Relaxed structures: amorphous Ti42La39W19 oxide

A learned potential made each cell by melting and quenching, and DFT then relaxed it at 0 K.

A cell of the glass, with its volume free (La14O67Ti14W6), relaxed in r2SCAN+rVV10:
101
Lattice="11.0906 0 0 0 11.0906 0 0 0 11.0906" pbc="T T T"
W 10 5.65 0.043
O 6.825 9.643 0.356
W 2.626 5.522 0.481
O 1.231 6.559 0.981
Ti 3.923 0.653 1.089
O 5.82 0.833 1.064
O 7.866 2.975 1.091
O 1.882 3.964 1.119
La 2.028 8.861 1.101
Ti 10.632 0.067 1.191
O 1.761 0.738 1.231
O 8.826 10.769 1.185
La 6.38 6.266 1.269
O 4.89 8.173 1.381
O 3.935 5.593 1.726
O 10.125 5.21 1.75
O 8.353 7.898 1.753
Ti 6.984 10.765 1.789
O 3.977 10.431 2.526
O 10.947 9.22 2.57
W 7.431 2.971 2.81
O 10.814 0.899 2.863
Ti 1.564 1.427 2.992
O 3.495 1.712 2.977
O 7.271 5.077 3.005
O 7.633 1.086 3.081
O 5.693 3.126 3.138
Ti 4.73 8.699 3.07
O 2.925 8.056 3.215
Ti 9.492 8.326 3.17
O 6.424 9.888 3.308
O 1.247 3.052 3.688
La 3.42 4.087 3.655
O 5.785 7.307 3.879
O 8.726 3.312 4.011
La 10.672 4.667 4.047
O 1.95 0.086 4.225
Ti 3.914 0.26 4.316
O 1.679 5.804 4.306
O 9.881 6.965 4.307
O 8.786 9.611 4.312
Ti 6.441 5.688 4.604
Ti 2.079 7.48 4.738
Ti 7.295 11.052 4.68
O 5.681 0.859 4.912
O 4.218 9.656 4.923
La 10.724 10.815 4.934
O 4.896 5.093 5.155
O 0.819 8.657 5.422
O 8.734 1.137 5.502
O 2.665 3.673 6.1
O 7.291 6.236 6.074
O 3.401 0.964 6.187
O 3.168 7.518 6.206
O 0.805 1.355 6.277
O 10.059 3.681 6.325
La 5.658 8.247 6.328
O 7.02 10.29 6.345
O 7.155 3.217 6.724
La 10.049 7.547 6.743
W 8.722 2.454 6.879
W 2.174 2.26 7.024
La 2.325 9.864 7.011
O 0.661 5.741 7.194
O 9.983 9.922 7.328
La 5.506 0.846 7.457
O 7.826 8.214 7.734
O 4.395 9.808 7.82
O 8.284 0.955 7.94
La 3.077 5.877 7.919
Ti 10.666 4.559 8.019
Ti 8.134 9.958 8.002
O 1.048 3.181 8.193
O 4.836 4.235 8.16
O 9.372 5.816 8.195
O 5.16 7.02 8.231
O 3.379 2.057 8.523
La 7.048 5.668 8.468
O 0.888 8.553 8.481
O 9.254 3.077 8.603
O 1.107 0.166 8.724
O 6.666 10.533 9.021
Ti 11.071 9.933 9.146
O 6.068 2.226 9.44
O 9.106 9.862 9.736
W 4.689 3.364 9.77
La 5.111 8.864 9.919
O 2.923 4.44 9.95
O 0.03 4.686 10.045
La 8.176 1.373 10.294
La 1.421 2.323 10.397
O 3.204 6.953 10.414
O 7.185 7.448 10.362
O 5.58 4.611 10.697
O 8.351 5.153 10.752
O 9.956 7.412 10.773
O 3.611 10.422 11.013
O 10.421 1.413 11.084
O 3.829 2.259 11.088
Ti 8.36 8.646 11.06
O 0.298 9.897 11.058

A cell of the glass, with its volume free (La12O67Ti14W7), relaxed in r2SCAN+rVV10:
100
Lattice="10.9808 0 0 0 10.9808 0 0 0 10.9808" pbc="T T T"
O 8.599 8.926 0.018
Ti 10.22 1.346 0.147
O 0.373 2.933 0.115
O 4.473 7.015 0.093
O 4.495 1.535 0.267
O 1.858 7.127 0.435
W 2.17 9.311 0.351
O 8.706 3.047 0.595
O 0.341 9.188 0.667
O 2.174 0.011 0.914
O 10.101 7.037 0.881
La 6.59 7.755 1.01
O 1.99 4.646 1.202
La 6.992 1.17 1.272
Ti 4.13 3.01 1.271
Ti 0.606 6.09 1.372
O 9.212 0.067 1.492
O 7.282 5.262 1.455
Ti 9.65 8.817 1.568
O 3.011 8.802 1.943
O 0.084 1.541 1.984
Ti 1.088 3.125 2.021
O 5.752 3.145 1.982
W 8.649 4.192 2.025
O 10.478 4.513 2.078
O 2.789 2.323 2.438
O 6.832 9.82 2.429
O 8.419 7.844 2.601
O 4.047 4.833 2.932
O 0.971 6.608 3.036
Ti 10.109 0.286 3.112
O 8.138 2.845 3.081
Ti 5.853 4.867 3.062
O 10.416 9.525 3.207
O 5.262 0.643 3.27
O 5.946 6.713 3.301
La 2.834 10.89 3.266
La 3.297 7.003 3.648
O 8.558 5.357 3.714
O 0.903 3.311 3.931
W 6.027 10.075 4.028
O 4.523 9.144 4.149
O 0.711 0.694 4.315
Ti 7.997 7.14 4.273
O 8.93 0.667 4.439
O 5.916 4.053 4.633
O 1.935 8.822 4.756
La 3.6 3.283 4.926
La 10.812 5.532 4.879
O 7.243 8.844 4.867
O 2.19 5.434 5.22
O 9.489 7.499 5.172
O 3.565 0.744 5.479
W 0.254 2.096 5.473
La 7.501 2.431 5.461
O 6.34 0.097 5.601
O 9.865 3.332 5.595
O 7.305 6.236 6.121
La 9.135 9.91 6.149
O 1.722 2.492 6.383
W 1.92 8.64 6.522
O 5.337 2.275 6.638
O 3.396 7.292 6.652
Ti 4.812 0.577 6.76
O 10.629 0.989 6.755
O 3.717 4.422 6.949
O 0.499 9.65 7.037
Ti 2.419 5.65 7.071
O 0.935 7.138 7.076
O 3.174 9.75 7.289
O 8.083 1.031 7.378
O 0.745 4.683 7.631
O 7.613 3.75 7.663
W 7.43 5.552 7.75
La 1.584 0.537 8.279
O 8.901 9.235 8.33
O 5.86 10.298 8.364
O 3.926 1.056 8.456
O 5.862 5.741 8.576
O 8.822 6.217 8.613
La 4.505 8.02 8.742
Ti 8.092 1.98 8.832
La 4.591 3.387 8.784
O 9.92 2.911 8.92
O 2.982 5.946 9.043
O 2.011 2.943 9.157
W 0.441 3.859 9.272
O 6.379 1.961 9.53
La 10.56 7.829 9.515
O 1.744 8.91 9.493
Ti 7.532 9.643 9.471
O 6.674 8.076 9.576
Ti 4.996 0.219 9.868
O 0.225 0.415 10.069
O 8.613 0.776 10.108
O 0.257 5.407 10.183
O 3.876 9.805 10.343
Ti 3.159 5.832 10.837
O 4.239 4.277 10.928
O 6.37 10.433 10.873

A cell of the glass, with its volume free (La14O67Ti14W6), relaxed in r2SCAN+rVV10:
101
Lattice="11.1228 0 0 0 11.1228 0 0 0 11.1228" pbc="T T T"
O 3.535 0.481 0.115
W 0.025 5.889 0.361
La 8.713 8.744 0.356
Ti 2.977 9.958 0.636
La 2.316 2.602 0.718
O 4.913 3.296 0.683
O 1.855 5.446 0.862
O 7.447 6.689 0.883
O 4.471 6.401 1.133
O 10.237 4.7 1.271
O 10.871 7.411 1.376
O 2.303 8.021 1.426
La 5.672 0.817 1.535
O 0.135 1.933 1.521
O 8.033 2.883 1.74
La 6.37 4.819 1.78
O 4.319 9.989 1.985
O 9.981 9.977 1.983
O 1.702 10.459 1.981
La 5.816 8.259 2.061
O 7.334 10.136 2.083
Ti 0.502 9.062 2.204
W 2.986 6.554 2.413
O 3.748 1.837 2.715
O 3.907 4.837 3.06
Ti 8.679 10.818 3.156
Ti 0.182 2.086 3.279
O 1.656 3.316 3.25
O 1.516 6.292 3.407
O 7.235 1.296 3.523
Ti 8.457 2.911 3.484
O 3.925 7.635 3.464
O 10.189 3.591 3.595
O 9.674 1.192 3.702
Ti 3.508 3.232 3.829
O 7.536 4.528 3.781
O 6.964 7.346 3.889
O 0.528 8.974 3.915
La 3.001 10.406 4.158
O 5.249 11.042 4.263
O 1.203 0.935 4.558
O 8.671 9.886 4.628
La 0.529 4.94 4.943
Ti 6.086 1.275 5.02
O 5.022 2.848 5.005
Ti 7.634 6.051 4.992
O 8.024 2.669 5.611
O 2.609 3.503 5.608
O 9.392 5.341 5.625
O 4.43 8.952 5.679
O 10.998 2.703 5.905
La 6.745 9.12 5.885
O 1.923 9.044 6.02
La 10.65 9.588 6.018
Ti 1.814 1.914 6.108
O 6.277 5.768 6.059
O 3.045 6.389 6.136
O 8.561 7.558 6.152
O 6.702 0.362 6.427
O 3.076 0.721 6.414
W 9.417 2.267 6.652
W 3.274 8.04 6.734
O 9.407 0.509 6.86
La 4.661 4.464 6.941
Ti 9.552 6.351 7.21
O 0.069 5.155 7.388
O 10.777 7.833 7.608
O 1.464 2.41 7.877
O 4.768 7.825 7.998
O 5.97 2.718 8.213
O 7.231 9.345 8.197
O 0.473 10.52 8.156
O 9.139 2.803 8.322
O 8.296 5.749 8.322
O 2.428 8.336 8.414
Ti 1.096 4.162 8.498
O 2.663 4.958 8.485
O 4.984 10.54 8.627
La 7.316 0.586 8.686
La 2.834 0.411 8.815
Ti 0.651 8.42 9.082
O 5.151 4.951 9.425
W 5.748 9.003 9.356
O 3.73 2.587 9.637
O 6.557 7.363 9.798
W 5.431 3.188 9.941
Ti 11.054 11.003 9.854
O 0.958 6.875 9.982
Ti 7.753 5.939 10.092
La 3.401 6.578 10.092
O 10.375 9.158 10.083
O 9.354 0.535 10.155
O 0.941 1.316 10.242
O 0.343 4.205 10.196
O 1.61 9.832 10.385
O 9.563 6.375 10.466
O 6.521 1.724 10.552
O 7.324 4.25 10.608
O 4.269 8.797 10.611
O 6.671 9.932 10.687
La 9.54 2.749 10.992

A cell of the glass, with its volume free (La12O64Ti14W6), relaxed in r2SCAN+rVV10:
96
Lattice="10.9625 0 0 0 10.9625 0 0 0 10.9625" pbc="T T T"
O 3.523 7.586 0.126
O 9.577 10.868 0.235
La 6.016 8.806 0.328
La 1.977 10.085 0.257
Ti 9.655 8.63 0.549
O 6.813 3.399 0.604
Ti 6.35 5.107 0.625
O 2.033 5.262 0.596
W 9.922 1.659 0.781
La 5.323 1.363 0.916
O 0.664 1.332 1.232
O 4.091 10.117 1.231
O 10.034 6.806 1.294
O 9.968 3.488 1.381
O 3.283 2.559 1.541
Ti 3.34 4.316 1.537
O 6.672 10.645 1.574
O 0.016 9.371 1.818
O 8.265 8.43 1.861
O 4.985 5.112 1.998
O 7.494 5.749 1.996
O 8.796 1.36 2.183
O 5.499 7.862 2.405
Ti 9.011 6.909 2.834
La 8.111 3.493 3.037
O 2.098 10.605 3.032
O 5.984 2.168 3.19
O 2.577 4.382 3.209
Ti 5.872 6.313 3.304
La 7.959 10.204 3.284
La 1.685 1.979 3.384
La 4.089 9.327 3.472
Ti 0.681 9.547 3.505
O 1.957 8.1 3.765
O 10.748 0.328 4.017
O 9.879 8.267 4.028
O 9.319 5.472 4.061
O 7.3 7.251 4.226
O 4.357 6.401 4.342
O 6.622 4.798 4.375
O 10.359 2.761 4.533
O 5.881 10.596 4.489
Ti 5.645 1.382 4.732
O 3.751 1.45 4.79
Ti 3.313 4.978 4.819
O 7.97 1.501 4.853
W 9.684 1.193 5.327
O 1.939 3.346 5.523
O 1.995 5.944 5.548
Ti 7.653 5.874 5.471
O 0.759 9.351 5.529
Ti 1.944 7.846 5.602
O 9.263 10.341 5.786
La 10.886 4.846 5.905
O 4.338 4.053 6.019
Ti 10.047 8.54 5.98
O 3.534 8.441 6.15
O 9.004 6.962 6.304
Ti 3.252 2.406 6.372
O 8.456 3.987 6.425
O 5.692 1.788 6.66
O 0.499 7.294 6.818
O 6.545 6.064 6.896
O 10.089 1.682 7.028
O 2.017 1.303 7.225
O 7.254 10.091 7.562
O 4.477 10.588 7.576
W 6.075 0.4 7.912
O 9.864 8.877 7.864
Ti 3.958 8.733 8.002
O 7.779 1.688 8.097
W 8.795 3.258 8.063
La 5.333 4.5 8.134
O 3.653 2.817 8.239
O 10.439 4.079 8.154
La 7.697 7.507 8.425
O 3.889 6.413 8.485
Ti 0.166 7.68 8.733
O 5.473 8.542 8.938
O 2.481 8.902 8.908
La 9.461 10.889 8.869
O 7.74 4.327 8.98
W 2.159 1.733 9.07
O 9.821 6.599 9.233
O 0.835 0.502 9.415
O 1.406 6.279 9.352
O 6.048 0.56 9.683
O 1.453 3.176 9.811
O 9.573 2.316 9.993
W 3.09 6.193 10.126
O 3.317 0.942 10.194
O 0.14 8.745 10.243
O 8.333 8.897 10.233
O 6.557 6.342 10.294
O 4.287 4.765 10.532
La 10.762 4.852 10.587

A cell of the glass, with its volume free (La12O64Ti14W6), relaxed in r2SCAN+rVV10:
96
Lattice="11.0095 0 0 0 11.0095 0 0 0 11.0095" pbc="T T T"
O 0.916 9.033 0.139
O 7.76 3.776 0.35
Ti 8.799 5.316 0.313
O 10.375 4.43 0.379
O 7.238 6.713 0.448
O 9.748 7.276 0.362
O 2.926 3.708 0.712
O 4.339 6.722 0.657
O 0.076 0.518 0.754
O 4.274 1.264 0.987
O 1.603 6.524 0.985
La 6.695 10.958 1.097
Ti 0.394 7.752 1.483
O 8.723 1.283 1.73
O 4.521 9.118 1.685
La 2.424 10.527 1.676
O 7.563 8.84 1.787
W 3.798 2.774 1.909
O 5.486 3.456 1.871
O 8.441 5.448 2.298
O 10.204 9.299 2.261
Ti 7.366 7.138 2.362
Ti 10.044 0.038 2.477
O 1.707 8.577 2.692
La 3.384 7.011 2.797
La 7.651 3.152 2.879
O 2.683 1.905 3.041
O 10.833 6.729 2.994
O 5.802 6.729 3.088
O 6.598 0.882 3.313
O 0.54 0.214 3.467
O 3.578 4.407 3.462
Ti 9.611 5.751 3.867
O 3.641 10.478 4.02
O 8.31 7.116 4.129
O 8.933 10.74 4.104
O 9.354 3.975 4.317
La 10.384 8.718 4.62
Ti 7.295 0.195 4.806
O 6.229 3.712 4.823
O 2.251 6.044 5.147
La 1.862 1.044 5.159
O 1.373 3.566 5.223
W 3 4.313 5.173
O 4.295 8.127 5.186
La 6.29 6.093 5.284
O 6.524 9.506 5.422
O 10.496 6.143 5.513
W 4.475 9.887 5.51
O 5.352 0.653 5.607
O 3.772 2.697 5.745
O 7.618 1.646 5.954
Ti 5.727 2.433 5.989
O 4.249 5.135 6.441
O 0.909 8.262 6.43
O 10.799 10.801 6.377
O 2.984 10.412 6.514
Ti 1.045 6.497 6.572
O 8.924 8.849 6.615
La 9.909 3.944 6.656
O 8.035 5.379 6.799
O 6.257 7.288 7.209
O 1.326 1.984 7.319
Ti 6.809 9.019 7.383
O 5.161 9.671 7.52
W 9.808 10.096 7.664
O 6.023 2.622 7.798
O 0.397 5.236 7.838
O 7.898 10.679 7.839
O 2.491 6.706 7.886
Ti 7.505 1.53 8.211
Ti 4.228 5.946 8.241
La 2.533 8.99 8.337
O 8.843 2.669 8.357
Ti 7.568 6.173 8.35
O 10.817 9.041 8.746
O 6.014 5.316 8.882
O 7.917 8.045 8.943
O 10.034 0.434 9.007
W 1.921 1.696 8.965
O 3.646 1.959 9.151
O 4.412 7.59 9.216
O 3.538 4.722 9.281
O 1.57 0.013 9.476
O 8.81 5.485 9.452
O 7.066 1.414 9.994
O 0.951 2.801 9.974
La 5.512 3.442 10.124
La 1.306 5.216 10.118
O 3.391 9.538 10.507
Ti 10.749 10.235 10.473
O 6.287 9.153 10.567
La 9.547 2.281 10.694
Ti 8.214 8.226 10.813
O 8.966 9.963 10.867
W 4.687 8.346 10.964

A cell of the glass, with its volume free (La14O67Ti14W6), relaxed in r2SCAN+rVV10:
101
Lattice="11.2152 0 0 0 11.2152 0 0 0 11.2152" pbc="T T T"
O 6.817 8.143 0.214
Ti 0.446 8.603 0.68
O 2.091 9.363 0.797
O 4.91 0.866 0.851
O 7.18 5.156 0.928
O 7.78 2.111 1.128
O 5.165 3.404 1.246
La 10.761 5.364 1.309
O 4.169 5.769 1.307
La 8.668 9.569 1.252
Ti 9.573 1.837 1.487
O 1.306 6.927 1.464
Ti 5.43 8.32 1.498
O 1.153 1.151 1.564
Ti 6.037 1.827 1.778
O 1.754 4.069 1.999
W 5.776 5.089 1.973
O 8.934 6.936 1.965
O 10.778 8.938 2.182
La 3.39 10.778 2.154
O 6.129 9.7 2.283
O 9.536 0.317 2.387
Ti 2.858 6.616 2.358
O 3.731 8.228 2.358
O 10.555 3.068 2.496
W 1.569 2.458 2.746
O 5.986 6.854 2.723
O 3.209 1.925 3.103
O 5.999 1.21 3.431
O 6.007 4.358 3.62
O 10.337 5.52 3.626
O 8.452 8.896 3.707
W 9.133 7.145 3.775
O 1.566 10.285 3.881
O 2.808 6.097 4.066
Ti 10.601 3.843 4.413
O 4.074 10.237 4.367
O 0.854 2.445 4.464
La 10.433 10.216 4.471
La 6.445 10.184 4.607
O 7.984 6.302 4.817
O 10.529 7.742 4.811
O 9.01 3.463 5.01
O 8.143 0.465 5.124
La 6.786 2.5 5.253
La 5.375 6.341 5.3
W 2.542 9.83 5.387
O 3.223 8.169 5.765
O 0.108 4.577 5.936
La 1.26 6.761 5.969
O 6.268 8.29 5.951
O 0.899 9.261 6.202
O 10.595 0.6 6.356
O 2.756 0.062 6.458
O 5.487 0.42 6.514
O 6.556 4.495 6.476
O 8.679 9.623 6.742
Ti 8.839 0.564 6.874
La 9.072 4.903 7
La 1.078 1.848 7.304
O 7.961 2.127 7.261
O 4.437 5.615 7.454
Ti 7.355 8.527 7.484
O 7.668 6.753 7.768
W 4.436 0.161 7.963
O 10.652 6.831 8.041
O 3.426 1.662 8.184
O 2.099 6.385 8.245
O 10.451 3.181 8.345
Ti 6.143 4.615 8.3
O 5.979 9.523 8.313
O 3.456 9.923 8.539
La 10.373 9.541 8.624
O 8.946 0.213 8.683
O 0.613 0.166 8.838
O 7.861 4.43 8.958
O 5.601 3.136 9.081
W 3.775 6.044 9.179
O 5.456 0.53 9.397
Ti 0.566 6.714 9.407
O 8.117 8.759 9.389
O 5.641 5.971 9.621
La 7.833 1.968 9.679
O 1.263 8.487 9.752
Ti 10.948 3.393 10.027
O 3.243 4.619 10.031
O 1.327 2.365 10.064
Ti 6.446 9.654 10.136
O 0.586 5.065 10.217
La 8.091 6.463 10.243
O 3.5 7.48 10.211
Ti 2.935 9.374 10.298
La 3.781 2.319 10.503
Ti 0.747 0.528 10.584
O 2.58 0.103 10.679
O 10.468 7.345 10.851
O 10.274 1.625 10.986
O 9.553 4.049 11.049
O 10.827 10.193 11.032
O 7.404 10.883 10.956
O 4.681 9.455 11.168
